Relaxed surfaces of NiAuHo2Sb2 (P-4m2)

Miller indices refer to the conventional cell with roughly a = 4.5 Å, c = 6.4 Å. A slab's termination, or an adsorbate's site, needn't be the most stable one. Unless it was free, the lattice is the bulk crystal's, which may come from another functional.

A (001) slab with C added as an adsorbate (4 Au, 1 C, 8 Ho, 4 Ni and 8 Sb atoms), relaxed in RPBE with the first 19 atoms held:
25
Lattice="6.5237 0 0 0 6.5237 0 0 0 29.0159" pbc="T T F"
Au 3.262 0 5.975
Ho 4.672 1.41 8.151
Ho 1.852 5.114 8.151
Sb 1.489 1.773 8.398
Sb 5.034 4.751 8.398
Ni 0 0 9.933
Ni 3.262 3.262 9.933
Sb 4.888 1.627 11.375
Sb 1.635 4.897 11.375
Ho 1.647 1.615 11.495
Ho 4.877 4.909 11.495
Au 0 3.262 13.227
Au 3.262 0 13.288
Ho 4.909 1.647 15.021
Ho 1.615 4.877 15.021
Sb 1.627 1.635 15.141
Sb 4.897 4.888 15.141
Ni 0 0 16.583
Ni 3.262 3.262 16.583
Sb 4.662 1.343 18.136
Sb 1.754 5.013 18.107
Ho 1.391 1.777 18.366
Ho 5.069 4.566 18.38
C 6.031 2.648 19.35
Au 5.257 3.147 21.134

A (001) slab with C added as an adsorbate (4 Au, 1 C, 8 Ho, 4 Ni and 8 Sb atoms), relaxed in RPBE with the first 19 atoms held:
25
Lattice="6.5237 0 0 0 6.5237 0 0 0 29.0159" pbc="T T F"
Au 3.262 0 5.975
Ho 4.672 1.41 8.151
Ho 1.852 5.114 8.151
Sb 1.489 1.773 8.398
Sb 5.034 4.751 8.398
Ni 0 0 9.933
Ni 3.262 3.262 9.933
Sb 4.888 1.627 11.375
Sb 1.635 4.897 11.375
Ho 1.647 1.615 11.495
Ho 4.877 4.909 11.495
Au 0 3.262 13.227
Au 3.262 0 13.288
Ho 4.909 1.647 15.021
Ho 1.615 4.877 15.021
Sb 1.627 1.635 15.141
Sb 4.897 4.888 15.141
Ni 0 0 16.583
Ni 3.262 3.262 16.583
Sb 4.749 1.487 18.08
Sb 1.773 5.035 18.081
Ho 1.59 1.672 18.511
Ho 4.934 4.852 18.511
C 3.262 0 19.007
Au 6.519 3.258 20.459

A (001) slab with C added as an adsorbate (4 Au, 1 C, 8 Ho, 4 Ni and 8 Sb atoms), relaxed in RPBE with the first 19 atoms held:
25
Lattice="6.5237 0 0 0 6.5237 0 0 0 29.0159" pbc="T T F"
Au 3.262 0 5.975
Ho 4.672 1.41 8.151
Ho 1.852 5.114 8.151
Sb 1.489 1.773 8.398
Sb 5.034 4.751 8.398
Ni 0 0 9.933
Ni 3.262 3.262 9.933
Sb 4.888 1.627 11.375
Sb 1.635 4.897 11.375
Ho 1.647 1.615 11.495
Ho 4.877 4.909 11.495
Au 0 3.262 13.227
Au 3.262 0 13.288
Ho 4.909 1.647 15.021
Ho 1.615 4.877 15.021
Sb 1.627 1.635 15.141
Sb 4.897 4.888 15.141
Ni 0 0 16.583
Ni 3.262 3.262 16.583
C 1.287 5.116 17.354
Ho 5.697 4.444 18.145
Ho 2.062 0.727 18.171
Sb 5.098 1.208 18.322
Sb 2.483 4.217 18.974
Au 0.504 2.516 19.916

A (001) slab with CH3 added as an adsorbate (4 Au, 1 C, 3 H, 8 Ho, 4 Ni and 8 Sb atoms), relaxed in RPBE with the first 19 atoms held:
28
Lattice="6.5237 0 0 0 6.5237 0 0 0 29.0159" pbc="T T F"
Au 3.262 0 5.975
Ho 4.672 1.41 8.151
Ho 1.852 5.114 8.151
Sb 1.489 1.773 8.398
Sb 5.034 4.751 8.398
Ni 0 0 9.933
Ni 3.262 3.262 9.933
Sb 4.888 1.627 11.375
Sb 1.635 4.897 11.375
Ho 1.647 1.615 11.495
Ho 4.877 4.909 11.495
Au 0 3.262 13.227
Au 3.262 0 13.288
Ho 4.909 1.647 15.021
Ho 1.615 4.877 15.021
Sb 1.627 1.635 15.141
Sb 4.897 4.888 15.141
Ni 0 0 16.583
Ni 3.262 3.262 16.583
Sb 4.754 1.492 18.171
Sb 1.672 4.934 18.18
Ho 1.528 1.694 18.255
Ho 4.957 4.788 18.254
Au 6.018 2.746 20.272
C 0.209 3.442 22.122
H 1.285 3.238 22.213
H 0.051 4.526 22.205
H 6.195 2.932 22.933

A (001) slab (4 Au, 8 Ho, 4 Ni and 8 Sb atoms), relaxed in RPBE with the first 19 atoms held:
24
Lattice="6.5237 0 0 0 6.5237 0 0 0 29.0159" pbc="T T F"
Au 3.262 0 5.975
Ho 4.672 1.41 8.151
Ho 1.852 5.114 8.151
Sb 1.489 1.773 8.398
Sb 5.034 4.751 8.398
Ni 0 0 9.933
Ni 3.262 3.262 9.933
Sb 4.888 1.627 11.375
Sb 1.635 4.897 11.375
Ho 1.647 1.615 11.495
Ho 4.877 4.909 11.495
Au 0 3.262 13.227
Au 3.262 0 13.288
Ho 4.909 1.647 15.021
Ho 1.615 4.877 15.021
Sb 1.627 1.635 15.141
Sb 4.897 4.888 15.141
Ni 0 0 16.583
Ni 3.262 3.262 16.583
Sb 4.743 1.481 18.114
Sb 1.773 5.035 18.116
Ho 1.403 1.853 18.366
Ho 5.115 4.664 18.366
Au 6.511 3.249 20.547
